Relaxed surfaces of P3Tm7S6 (P-31m)

Miller indices refer to the conventional cell with roughly a = 6.8 Å, c = 9.4 Å. A slab's termination, or an adsorbate's site, needn't be the most stable one. Unless it was free, the lattice is the bulk crystal's, which may come from another functional.

A (2-1-12) slab (12 P, 24 S and 28 Tm atoms), relaxed in r2SCAN+rVV10:
64
Lattice="11.5754 0 0 0 11.6712 0 0 0 23.6215" pbc="T T F"
S 1.805 1.819 7.418
S 1.805 9.852 7.418
P 9.644 5.836 7.618
S 5.765 1.843 7.703
P 9.614 1.952 7.66
S 5.928 5.836 7.695
P 9.614 9.719 7.66
S 5.765 9.828 7.703
Tm 3.647 0 7.838
Tm 7.708 0 7.839
Tm 0.071 3.847 7.793
Tm 7.689 3.916 7.767
S 1.765 5.836 7.767
Tm 0.071 7.824 7.793
Tm 7.689 7.755 7.767
Tm 11.562 0 7.888
Tm 5.675 5.836 10.311
S 3.836 0 10.429
Tm 5.658 1.97 10.391
S 11.524 3.935 10.393
Tm 1.898 5.836 10.361
Tm 9.657 5.836 10.445
S 11.524 7.737 10.393
Tm 5.658 9.701 10.391
P 7.639 0 10.489
S 11.461 0 10.52
Tm 9.652 1.961 10.468
S 3.806 3.938 10.49
P 7.664 3.888 10.456
S 3.806 7.733 10.49
P 7.664 7.783 10.456
Tm 9.652 9.71 10.468
S 9.539 1.898 13.132
S 1.884 5.836 13.102
P 5.706 5.836 13.132
S 9.539 9.773 13.132
Tm 3.687 0 13.176
S 1.82 1.901 13.228
P 5.68 1.947 13.165
Tm 3.693 3.875 13.154
Tm 7.686 3.865 13.23
S 9.508 5.836 13.192
Tm 3.693 7.797 13.154
Tm 7.686 7.806 13.23
P 5.68 9.724 13.165
S 1.82 9.77 13.228
Tm 7.669 0 13.311
Tm 11.446 0 13.261
Tm 1.782 5.836 15.733
Tm 1.698 1.989 15.829
Tm 5.637 5.836 15.782
Tm 9.697 5.836 15.784
Tm 1.698 9.683 15.829
S 0.004 0 15.855
S 7.416 0 15.927
Tm 5.656 1.92 15.854
S 7.58 3.992 15.919
S 7.58 7.679 15.919
Tm 5.656 9.752 15.854
P 3.7 0 16.003
P 3.73 3.883 15.962
P 3.73 7.788 15.962
S 11.539 4.017 16.203
S 11.539 7.655 16.203

A (0001) slab (12 P, 24 S and 28 Tm atoms), relaxed in r2SCAN+rVV10:
64
Lattice="6.7384 0 0 0 11.6712 0 0 0 34.124" pbc="T T F"
Tm 0.045 0 8.032
S 2.201 0 9.212
S 5.647 1.849 9.181
S 5.647 9.822 9.181
S 2.239 3.824 9.281
S 5.6 5.836 9.253
S 2.239 7.847 9.281
Tm 4.454 3.97 10.635
Tm 1.12 5.836 10.563
Tm 4.454 7.701 10.635
Tm 1.165 2.03 10.802
Tm 1.165 9.641 10.802
Tm 4.507 0 10.854
P 3.36 5.836 12.335
P 0.006 0 12.373
P 3.393 1.947 12.36
P 6.717 3.897 12.35
P 6.717 7.774 12.35
P 3.393 9.724 12.36
Tm 2.286 0 14.02
Tm 5.619 1.985 14.006
Tm 2.222 3.896 13.978
Tm 5.616 5.836 13.965
Tm 2.222 7.775 13.978
Tm 5.619 9.686 14.006
S 4.583 0 15.48
S 1.106 1.885 15.469
S 4.436 3.952 15.459
S 1.175 5.836 15.45
S 4.436 7.719 15.459
S 1.106 9.787 15.469
Tm 0.009 0 17.065
Tm 3.361 5.836 17.059
S 5.525 5.836 18.644
S 2.195 0 18.673
S 5.671 1.883 18.665
S 2.263 3.951 18.655
S 2.263 7.72 18.655
S 5.671 9.788 18.665
Tm 1.147 1.939 20.146
Tm 4.489 3.85 20.118
Tm 1.083 5.836 20.104
Tm 4.489 7.821 20.118
Tm 1.147 9.732 20.146
Tm 4.492 0 20.159
P 0.009 0 21.789
P 3.391 1.939 21.774
P 6.715 3.888 21.764
P 3.363 5.836 21.751
P 6.715 7.783 21.764
P 3.391 9.733 21.774
Tm 2.204 3.805 23.322
Tm 5.601 5.836 23.27
Tm 2.204 7.866 23.322
Tm 5.653 1.865 23.489
Tm 5.653 9.806 23.489
Tm 2.249 0 23.561
S 1.13 2.011 24.843
S 1.13 9.66 24.843
S 4.508 0 24.871
S 4.46 3.986 24.943
S 1.168 5.836 24.912
S 4.46 7.685 24.943
Tm 3.324 5.836 26.092

A (2-1-12) slab (18 P, 36 S and 42 Tm atoms), relaxed in r2SCAN+rVV10 with the first 32 atoms held:
96
Lattice="11.5754 0 0 0 11.6712 0 0 0 29.1004" pbc="T T F"
Tm 3.716 0 13.129
S 9.548 1.885 13.137
Tm 3.703 3.877 13.147
S 1.895 5.836 13.14
Tm 3.703 7.794 13.147
S 9.548 9.786 13.137
Tm 7.667 0 13.232
Tm 11.479 0 13.18
S 1.835 1.885 13.224
P 5.692 1.945 13.18
Tm 7.68 3.877 13.214
P 5.692 5.836 13.18
S 9.488 5.836 13.221
Tm 7.68 7.794 13.214
P 5.692 9.726 13.18
S 1.835 9.786 13.224
P 3.73 0 15.92
S 11.509 0 15.88
Tm 1.742 1.958 15.887
P 3.73 3.89 15.92
S 7.587 3.95 15.876
Tm 1.755 5.836 15.868
Tm 9.518 5.836 15.92
S 7.587 7.721 15.876
P 3.73 7.781 15.92
Tm 1.742 9.713 15.887
S 7.527 0 15.96
Tm 5.719 1.958 15.953
S 11.449 3.95 15.964
Tm 5.706 5.836 15.971
S 11.449 7.721 15.964
Tm 5.719 9.713 15.953
S 1.808 1.821 7.407
S 1.808 9.85 7.407
P 9.653 5.836 7.627
S 5.773 1.843 7.696
P 9.62 1.954 7.661
S 5.927 5.836 7.716
P 9.62 9.717 7.661
S 5.773 9.828 7.696
Tm 3.655 0 7.815
Tm 7.715 0 7.824
Tm 0.078 3.854 7.806
Tm 7.693 3.923 7.765
S 1.774 5.836 7.797
Tm 7.693 7.748 7.765
Tm 0.078 7.817 7.806
Tm 11.567 0 7.867
Tm 5.677 5.836 10.34
S 3.841 0 10.401
Tm 5.659 1.978 10.391
P 7.666 3.887 10.448
S 11.524 3.932 10.409
Tm 1.894 5.836 10.4
S 11.524 7.739 10.409
P 7.666 7.784 10.448
Tm 5.659 9.694 10.391
P 7.644 0 10.473
S 11.464 0 10.503
Tm 9.652 1.971 10.464
S 3.805 3.935 10.488
Tm 9.656 5.836 10.488
S 3.805 7.736 10.488
Tm 9.652 9.7 10.464
Tm 11.341 0 18.613
S 5.617 1.901 18.612
Tm 11.345 3.865 18.637
P 1.777 5.836 18.628
S 9.534 5.836 18.597
Tm 11.345 7.806 18.637
S 5.617 9.771 18.612
Tm 7.528 0 18.701
P 1.756 1.949 18.653
S 9.473 1.904 18.692
Tm 3.763 3.858 18.709
S 5.581 5.836 18.7
Tm 3.763 7.813 18.709
P 1.756 9.723 18.653
S 9.473 9.768 18.692
Tm 3.745 0 18.761
Tm 9.43 5.836 21.233
S 7.648 0 21.303
Tm 1.729 1.913 21.335
Tm 9.344 1.982 21.294
Tm 1.707 5.836 21.277
Tm 5.767 5.836 21.285
Tm 9.344 9.689 21.294
Tm 1.729 9.759 21.335
S 3.494 0 21.385
P 11.378 3.882 21.44
S 3.649 3.993 21.404
S 3.649 7.679 21.404
P 11.378 7.79 21.44
P 11.345 0 21.473
S 7.614 4.015 21.694
S 7.614 7.656 21.694
